Relaxed crystal structures

VSi2 (P6422), relaxed in optB86b-vdW:
{"group": "P6_422", "cell": {"a": 4.559, "c": 6.348}, "sites": [["V", "3c", 0.5, 0, 0], ["Si", "6i", 0.1629, 0.3258, 0]]}

GdPb3 (Pm-3m), relaxed in r2SCAN+rVV10:
{"group": "Pm-3m", "cell": {"a": 4.831}, "sites": [["Gd", "1a", 0, 0, 0], ["Pb", "3c", 0, 0.5, 0.5]]}

YPb3 (Pm-3m), relaxed in r2SCAN+rVV10:
{"group": "Pm-3m", "cell": {"a": 4.829}, "sites": [["Y", "1a", 0, 0, 0], ["Pb", "3c", 0, 0.5, 0.5]]}

Ti3Mn (Immm), relaxed in r2SCAN+rVV10:
{"group": "Immm", "cell": {"a": 3.039, "b": 4.427, "c": 8.932}, "sites": [["Ti", "2a", 0, 0, 0], ["Ti", "4j", 0.5, 0, 0.2864], ["Mn", "2c", 0.5, 0.5, 0]]}

Ti3Mn (Fm-3m), relaxed in r2SCAN+rVV10:
{"group": "Fm-3m", "cell": {"a": 6.391}, "sites": [["Mn", "4a", 0, 0, 0], ["Ti", "4b", 0.5, 0.5, 0.5], ["Ti", "8c", 0.25, 0.25, 0.25]]}

Ti3Mn (Fm-3m), relaxed in optB86b-vdW:
{"group": "Fm-3m", "cell": {"a": 6.194}, "sites": [["Mn", "4a", 0, 0, 0], ["Ti", "4b", 0.5, 0.5, 0.5], ["Ti", "8c", 0.25, 0.25, 0.25]]}

HfNi5 (F-43m), relaxed in r2SCAN+rVV10:
{"group": "F-43m", "cell": {"a": 6.595}, "sites": [["Hf", "4a", 0, 0, 0], ["Ni", "4c", 0.25, 0.25, 0.25], ["Ni", "16e", 0.6237, 0.6237, 0.6237]]}

Fe2Si (P-3m1), relaxed in r2SCAN+rVV10:
{"group": "P-3m1", "cell": {"a": 3.89, "c": 4.801}, "sites": [["Fe", "1a", 0, 0, 0], ["Fe", "1b", 0, 0, 0.5], ["Fe", "2d", "1/3", "2/3", 0.1786], ["Si", "2d", "1/3", "2/3", 0.6795]]}
